Relaxed structures: Imma Ca3GeO(110) on P-3m1 La2O3(0001)

2 cells of Ca3GeO(110) on 6 of La2O3(0001), with [001] along [1-100]; the film is strained by +2.4% and +1.9% in the plane and −0.9% along its normal. The learned potential PET-MAD placed the film on the substrate, for up to three pairs of terminations. DFT then relaxed up to 6 Å on each side of the interface, with the rest of the substrate held and the rest of the film rigid, and the same atoms of each slab alone.

The interface (54 Ca, 18 Ge, 36 La and 72 O atoms), relaxed in r2SCAN+rVV10:
180
Lattice="0 6.7967 0 -11.7723 0 0 0 0 56" pbc="T T F"
O -7.849 2.262 7.329
O -3.925 2.262 7.329
O -0.001 2.262 7.329
O -9.812 5.66 7.329
O -5.888 5.66 7.329
O -1.963 5.66 7.329
La -9.813 1.127 7.957
La -5.889 1.127 7.957
La -1.965 1.127 7.957
La -7.851 4.525 7.957
La -3.927 4.525 7.957
La -0.003 4.525 7.957
O -11.77 0.007 9.492
O -7.846 0.007 9.492
O -3.922 0.007 9.492
O -9.808 3.405 9.492
O -5.883 3.405 9.492
O -1.959 3.405 9.492
La -7.851 2.263 10.986
La -3.927 2.263 10.986
La -0.003 2.263 10.986
La -9.813 5.662 10.986
La -5.889 5.662 10.986
La -1.965 5.662 10.986
O -9.808 1.134 11.659
O -5.884 1.134 11.659
O -1.96 1.134 11.659
O -11.77 4.532 11.659
O -7.846 4.532 11.659
O -3.922 4.532 11.659
O -7.848 2.266 13.425
O -3.924 2.266 13.425
O 0 2.266 13.425
O -9.81 5.664 13.425
O -5.886 5.664 13.425
O -1.962 5.664 13.425
La -9.81 1.133 14.083
La -5.886 1.133 14.083
La -1.962 1.133 14.083
La -7.848 4.531 14.083
La -3.924 4.531 14.083
La 0 4.531 14.083
O -7.848 0 15.574
O -3.924 0 15.574
O 0 0 15.574
O -9.81 3.398 15.574
O -5.886 3.398 15.574
O -1.962 3.398 15.574
La -7.848 2.266 17.064
La -3.924 2.266 17.064
La 0 2.266 17.064
La -9.81 5.664 17.064
La -5.886 5.664 17.064
La -1.962 5.664 17.064
O -9.81 1.133 17.723
O -5.886 1.133 17.723
O -1.962 1.133 17.723
O -7.848 4.531 17.723
O -3.924 4.531 17.723
O 0 4.531 17.723
O -3.93 2.241 19.48
O -7.85 2.28 19.474
O -1.958 5.649 19.46
O -9.801 5.691 19.501
O -0.001 2.276 19.573
O -5.89 5.654 19.592
La -1.972 1.085 20.149
La -3.877 4.506 20.146
La -9.776 1.154 20.191
La -5.919 1.163 20.155
La -7.895 4.506 20.189
La -11.766 4.582 20.185
O -2.098 3.318 21.635
O -9.837 3.489 21.595
O -7.827 0.045 21.707
O -3.874 0.026 21.702
O -0.001 0.003 21.656
O -5.77 3.319 21.659
La -0.032 2.274 22.886
La -5.856 5.645 22.903
La -3.913 2.249 23.015
La -9.819 5.685 23.179
La -7.792 2.245 23.6
La -2.023 5.666 23.633
O -0.071 4.379 23.845
O -7.668 4.602 23.841
O -9.97 1.291 23.871
O -5.651 0.935 24.019
O -1.93 1.349 24.022
O -4.136 4.415 24.026
O -9.817 5.672 25.369
Ca -10.253 0.825 26.2
Ca -11.26 4.3 26.183
Ca -7.909 5.102 26.201
Ca -5.322 0.741 26.287
Ca -1.891 1.731 26.293
Ca -4.517 4.195 26.313
Ge -7.75 2.244 26.631
Ge -2.033 5.671 26.648
O -11.754 2.263 27.458
O -5.886 5.642 27.486
Ge -3.903 2.257 28.842
Ca -7.15 0.371 28.931
Ca -9.802 2.587 28.943
Ca -1.194 3.82 28.924
Ca -0.675 0.414 29.02
Ca -6.635 3.81 29.007
Ge -9.818 5.622 29.042
Ca -3.924 5.967 29
O -7.834 2.214 30.343
O -1.965 5.62 30.347
Ca -9.002 0.545 31.535
Ca -3.115 3.944 31.535
Ca -5.886 1.942 31.65
Ge -11.771 2.238 31.646
Ca 0 5.34 31.65
Ge -5.885 5.637 31.646
Ca -2.765 0.547 31.757
Ca -8.651 3.945 31.757
O -3.921 2.237 32.991
O -9.807 5.635 32.991
Ca -10.962 0.53 34.222
Ca -5.076 3.929 34.222
Ge -7.847 2.239 34.332
Ca -1.955 2.536 34.33
Ge -1.96 5.637 34.332
Ca -7.841 5.934 34.33
Ca -4.726 0.532 34.444
Ca -10.613 3.93 34.444
O 0.001 2.238 35.677
O -5.886 5.636 35.677
Ca -1.155 0.545 36.906
Ca -7.041 3.944 36.906
Ca -9.811 1.942 37.021
Ge -3.924 2.238 37.017
Ca -3.925 5.34 37.021
Ge -9.81 5.637 37.017
Ca -6.691 0.547 37.128
Ca -0.805 3.945 37.128
O -7.846 2.237 38.362
O -1.96 5.635 38.362
Ca -3.115 0.53 39.593
Ca -9.001 3.929 39.593
Ge 0 2.239 39.704
Ca -5.881 2.536 39.701
Ge -5.886 5.637 39.704
Ca -11.767 5.934 39.701
Ca -8.652 0.532 39.815
Ca -2.766 3.93 39.815
O -3.925 2.238 41.048
O -9.811 5.636 41.048
Ca -5.08 0.545 42.277
Ca -10.966 3.944 42.277
Ca -1.964 1.942 42.392
Ge -7.849 2.238 42.389
Ca -7.851 5.34 42.392
Ge -1.963 5.637 42.389
Ca -10.616 0.547 42.499
Ca -4.73 3.945 42.499
O -0.011 2.219 43.696
O -5.875 5.632 43.693
Ca -7.006 0.492 44.962
Ge -3.911 2.244 45.009
Ca -9.798 2.538 44.985
Ca -0.744 0.459 45.128
Ca -1.256 3.81 45.052
Ge -9.848 5.616 45.06
Ca -3.927 5.993 45.145
Ca -6.608 3.867 45.154
O -7.831 2.225 46.431
O -1.973 5.708 46.587
Ca -8.963 0.538 47.483
Ge -11.454 2.264 47.587
Ge -6.215 5.678 47.56
Ca -8.647 3.917 47.687
Ca -0.055 5.259 47.656
Ca -5.7 1.817 47.814
Ca -2.453 1.158 47.853
Ca -3.591 4.351 47.977
O -3.881 2.415 48.703

The strained slab of Imma Ca3GeO(110) alone (54 Ca, 18 Ge and 18 O atoms), relaxed in r2SCAN+rVV10:
90
Lattice="0 6.7967 0 -11.7723 0 0 0 0 38.4" pbc="T T F"
O -9.857 5.807 7.508
Ca -10.156 0.94 8.247
Ca -11.28 4.543 8.348
Ca -8.033 5.217 8.384
Ca -5.107 0.516 8.52
Ca -1.89 1.864 8.55
Ge -2.279 5.668 8.627
Ge -7.511 2.281 8.669
Ca -4.77 3.951 8.715
O -11.756 2.308 9.631
O -5.905 5.622 9.79
Ca -7.121 0.467 11.068
Ge -3.873 2.215 11.119
Ca -9.809 2.599 11.069
Ca -1.186 3.868 11.092
Ca -0.692 0.438 11.181
Ge -9.829 5.65 11.2
Ca -3.937 5.928 11.229
Ca -6.73 3.904 11.256
O -7.853 2.242 12.513
O -1.956 5.626 12.509
Ca -9.004 0.557 13.718
Ca -3.118 3.956 13.718
Ca -5.888 1.954 13.833
Ge -0.001 2.25 13.83
Ca -0.002 5.352 13.833
Ge -5.887 5.649 13.83
Ca -2.768 0.559 13.94
Ca -8.654 3.957 13.94
O -3.923 2.249 15.175
O -9.809 5.648 15.175
Ca -10.964 0.543 16.406
Ca -5.078 3.941 16.406
Ge -7.849 2.251 16.516
Ca -1.958 2.548 16.514
Ge -1.963 5.649 16.516
Ca -7.844 5.946 16.514
Ca -4.729 0.544 16.628
Ca -10.615 3.942 16.628
O -0.002 2.25 17.861
O -5.888 5.649 17.861
Ca -1.157 0.557 19.089
Ca -7.043 3.956 19.089
Ca -9.814 1.954 19.204
Ge -3.926 2.25 19.201
Ca -3.928 5.352 19.204
Ge -9.812 5.649 19.201
Ca -6.693 0.559 19.311
Ca -0.807 3.957 19.311
O -7.849 2.249 20.546
O -1.962 5.648 20.546
Ca -3.118 0.543 21.777
Ca -9.004 3.941 21.777
Ge -0.002 2.251 21.887
Ca -5.883 2.548 21.885
Ge -5.888 5.649 21.887
Ca -11.769 5.946 21.885
Ca -8.654 0.544 21.999
Ca -2.768 3.942 21.999
O -3.927 2.25 23.232
O -9.813 5.649 23.232
Ca -5.083 0.557 24.46
Ca -10.969 3.956 24.46
Ca -1.967 1.954 24.576
Ge -7.852 2.25 24.572
Ca -7.853 5.352 24.576
Ge -1.966 5.649 24.572
Ca -10.619 0.559 24.682
Ca -4.732 3.957 24.682
O -0.013 2.231 25.879
O -5.878 5.644 25.876
Ca -7.008 0.504 27.145
Ge -3.913 2.256 27.192
Ca -9.8 2.551 27.168
Ca -1.259 3.822 27.236
Ge -9.85 5.628 27.244
Ca -0.747 0.471 27.311
Ca -6.611 3.879 27.337
Ca -3.929 6.005 27.328
O -7.833 2.237 28.614
O -1.975 5.72 28.771
Ca -8.966 0.55 29.666
Ge -6.217 5.69 29.744
Ge -11.456 2.276 29.77
Ca -0.058 5.271 29.839
Ca -8.65 3.929 29.87
Ca -2.456 1.17 30.037
Ca -5.702 1.829 29.997
Ca -3.593 4.363 30.161
O -3.884 2.428 30.886

The interface (54 Ca, 18 Ge, 36 La and 72 O atoms), relaxed in r2SCAN+rVV10:
180
Lattice="0 6.7967 0 -11.7723 0 0 0 0 56" pbc="T T F"
O -7.849 2.262 6.697
O -3.925 2.262 6.697
O -0.001 2.262 6.697
O -9.812 5.66 6.697
O -5.888 5.66 6.697
O -1.963 5.66 6.697
La -9.813 1.127 7.325
La -5.889 1.127 7.325
La -1.965 1.127 7.325
La -7.851 4.525 7.325
La -3.927 4.525 7.325
La -0.003 4.525 7.325
O -11.77 0.007 8.86
O -7.846 0.007 8.86
O -3.922 0.007 8.86
O -9.808 3.405 8.86
O -5.883 3.405 8.86
O -1.959 3.405 8.86
La -7.851 2.263 10.354
La -3.927 2.263 10.354
La -0.003 2.263 10.354
La -9.813 5.662 10.354
La -5.889 5.662 10.354
La -1.965 5.662 10.354
O -9.808 1.134 11.027
O -5.884 1.134 11.027
O -1.96 1.134 11.027
O -11.77 4.532 11.027
O -7.846 4.532 11.027
O -3.922 4.532 11.027
O -7.848 2.266 12.793
O -3.924 2.266 12.793
O 0 2.266 12.793
O -9.81 5.664 12.793
O -5.886 5.664 12.793
O -1.962 5.664 12.793
La -9.81 1.133 13.452
La -5.886 1.133 13.452
La -1.962 1.133 13.452
La -7.848 4.531 13.452
La -3.924 4.531 13.452
La 0 4.531 13.452
O -7.848 0 14.942
O -3.924 0 14.942
O 0 0 14.942
O -9.81 3.398 14.942
O -5.886 3.398 14.942
O -1.962 3.398 14.942
La -7.848 2.266 16.433
La -3.924 2.266 16.433
La 0 2.266 16.433
La -9.81 5.664 16.433
La -5.886 5.664 16.433
La -1.962 5.664 16.433
O -9.81 1.133 17.091
O -5.886 1.133 17.091
O -1.962 1.133 17.091
O -7.848 4.531 17.091
O -3.924 4.531 17.091
O 0 4.531 17.091
O -7.931 2.226 18.869
O -11.734 2.257 18.863
O -3.886 2.333 18.864
O -9.782 5.687 18.899
O -5.9 5.654 18.892
O -1.975 5.644 18.984
La -5.869 1.16 19.54
La -7.832 4.487 19.548
La -3.981 4.559 19.531
La -9.864 1.114 19.552
La -1.945 1.156 19.567
La -11.728 4.521 19.583
O -6.17 3.12 20.956
O -3.914 0.474 21.057
O -9.727 3.584 21.145
O -0.007 6.663 21.057
O -1.577 3.215 21.25
O -7.685 6.772 21.285
O -4.045 4.669 21.933
La -1.967 5.664 22.415
La -7.889 2.294 22.46
La -3.931 2.397 22.465
La -9.718 5.658 22.623
La -5.872 5.828 22.796
La -0.129 2.332 22.928
O -9.886 1.142 23.125
O -2.044 0.972 23.433
O -7.653 4.455 23.398
O -11.665 4.707 23.527
O -5.838 1.402 23.58
Ge -3.391 4.384 25.204
Ca -3.23 0.707 25.418
Ca -6.141 2.92 25.418
Ca -0.534 5.367 25.604
O -1.386 0.725 26.725
O -7.131 4.235 26.889
Ca -2.386 2.778 27.717
Ca -8.29 5.919 27.702
Ca -5.2 4.78 27.827
Ca -11.269 1.212 27.927
Ge -5.291 1.061 27.969
Ge -11.133 4.323 28.093
Ca -7.99 2.748 28.237
Ca -2.228 6.176 28.292
O -9.226 0.935 29.21
O -3.31 4.374 29.325
Ca -4.481 2.656 30.47
Ca -10.31 6.044 30.51
Ca -7.262 0.65 30.615
Ge -1.339 0.997 30.688
Ca -1.386 4.069 30.678
Ge -7.255 4.394 30.722
Ca -10.064 2.639 30.751
Ca -4.219 6.006 30.805
O -5.3 0.958 31.985
O -11.186 4.356 31.985
Ca -6.455 2.65 33.214
Ca -0.569 6.049 33.214
Ge -9.224 0.958 33.325
Ca -3.339 1.254 33.329
Ge -3.338 4.356 33.325
Ca -9.226 4.652 33.329
Ca -0.219 2.649 33.436
Ca -6.105 6.047 33.436
O -1.374 0.959 34.67
O -7.26 4.357 34.67
Ca -8.416 2.665 35.901
Ca -2.529 6.064 35.901
Ca -11.181 0.66 36.009
Ge -5.3 0.957 36.012
Ca -5.295 4.058 36.009
Ge -11.186 4.355 36.012
Ca -2.18 2.664 36.123
Ca -8.066 6.062 36.123
O -9.225 0.958 37.356
O -3.339 4.356 37.356
Ca -10.381 2.65 38.585
Ca -4.494 6.049 38.585
Ge -1.377 0.958 38.697
Ca -7.265 1.254 38.7
Ge -7.264 4.356 38.697
Ca -1.379 4.652 38.7
Ca -4.144 2.649 38.807
Ca -10.03 6.047 38.807
O -5.3 0.959 40.042
O -11.186 4.357 40.042
Ca -0.569 2.665 41.272
Ca -6.455 6.064 41.272
Ca -3.334 0.66 41.38
Ge -9.226 0.957 41.383
Ca -9.22 4.058 41.38
Ge -3.339 4.355 41.383
Ca -6.105 2.664 41.495
Ca -0.219 6.062 41.495
O -1.378 0.958 42.727
O -7.264 4.356 42.727
Ge -5.306 0.916 44.002
Ca -11.191 1.296 44.029
Ca -2.534 2.65 43.956
Ge -11.202 4.348 44.019
Ca -8.42 6.049 43.956
Ca -5.315 4.66 44.119
Ca -8.066 2.632 44.213
Ca -2.224 6.052 44.21
O -9.254 0.956 45.332
O -3.332 4.362 45.511
Ca -10.423 6.061 46.414
Ca -4.548 2.566 46.55
Ge -1.463 0.992 46.614
Ca -7.358 0.499 46.787
Ca -1.271 4.088 46.806
Ge -7.23 4.237 46.76
Ca -10.107 2.609 46.975
Ca -4.255 6.164 47.022
O -5.443 1.026 47.877
O -11.17 4.715 48.06
Ca -0.19 6.766 49.085
Ge -9.248 0.958 49.238
Ca -9.207 4.78 49.227
Ca -6.602 2.137 49.302

The strained slab of Imma Ca3GeO(110) alone (54 Ca, 18 Ge and 18 O atoms), relaxed in r2SCAN+rVV10:
90
Lattice="0 6.7967 0 -11.7723 0 0 0 0 38.4" pbc="T T F"
Ca -6.038 3.232 7.247
Ca -3.455 0.589 7.316
Ge -3.387 4.402 7.29
Ca -0.68 5.427 7.488
O -1.484 0.649 8.51
O -7.186 4.32 8.688
Ca -8.356 5.987 9.549
Ca -2.487 2.751 9.55
Ge -5.402 1.124 9.779
Ca -11.366 1.227 9.762
Ca -5.289 4.814 9.804
Ge -11.171 4.36 9.931
Ca -8.073 2.789 10.01
Ca -2.286 6.131 10.142
O -9.292 0.974 11.031
O -3.374 4.384 11.234
Ca -4.525 2.659 12.327
Ca -7.311 0.69 12.446
Ca -10.371 6.076 12.352
Ge -1.407 1.004 12.531
Ca -1.429 4.068 12.525
Ca -10.103 2.677 12.578
Ge -7.303 4.419 12.55
Ca -4.238 6.011 12.704
O -5.346 0.981 13.833
O -11.233 4.38 13.833
Ca -6.502 2.674 15.061
Ca -0.616 6.072 15.061
Ge -9.271 0.981 15.173
Ca -3.386 1.278 15.177
Ge -3.385 4.379 15.173
Ca -9.272 4.676 15.177
Ca -0.266 2.672 15.283
Ca -6.152 6.071 15.283
O -1.421 0.982 16.518
O -7.307 4.38 16.518
Ca -8.463 2.689 17.749
Ca -2.576 6.087 17.749
Ca -11.228 0.683 17.857
Ge -5.347 0.98 17.859
Ca -5.342 4.082 17.857
Ge -11.233 4.379 17.859
Ca -2.227 2.687 17.971
Ca -8.113 6.086 17.971
O -9.272 0.981 19.204
O -3.386 4.38 19.204
Ca -10.428 2.674 20.433
Ca -4.541 6.072 20.433
Ge -1.424 0.981 20.544
Ca -7.312 1.278 20.548
Ge -7.31 4.379 20.544
Ca -1.426 4.676 20.548
Ca -4.191 2.672 20.655
Ca -10.077 6.071 20.655
O -5.347 0.982 21.889
O -11.233 4.38 21.889
Ca -0.616 2.689 23.12
Ca -6.502 6.087 23.12
Ca -3.381 0.683 23.228
Ge -9.273 0.98 23.23
Ca -9.267 4.082 23.228
Ge -3.386 4.379 23.23
Ca -6.152 2.687 23.342
Ca -0.266 6.086 23.342
O -1.425 0.981 24.575
O -7.311 4.38 24.575
Ge -5.353 0.939 25.85
Ca -2.581 2.674 25.804
Ca -8.467 6.072 25.804
Ca -11.238 1.319 25.877
Ge -11.248 4.372 25.866
Ca -5.362 4.684 25.967
Ca -8.113 2.655 26.06
Ca -2.271 6.076 26.058
O -9.301 0.98 27.179
O -3.379 4.385 27.359
Ca -10.47 6.085 28.262
Ca -4.595 2.59 28.397
Ge -1.51 1.016 28.462
Ca -7.405 0.523 28.635
Ge -7.277 4.261 28.608
Ca -1.318 4.111 28.654
Ca -10.154 2.633 28.823
Ca -4.302 6.188 28.87
O -5.49 1.05 29.725
O -11.217 4.738 29.908
Ca -0.236 6.789 30.932
Ge -9.294 0.981 31.086
Ca -6.649 2.161 31.149
Ca -9.254 4.804 31.075
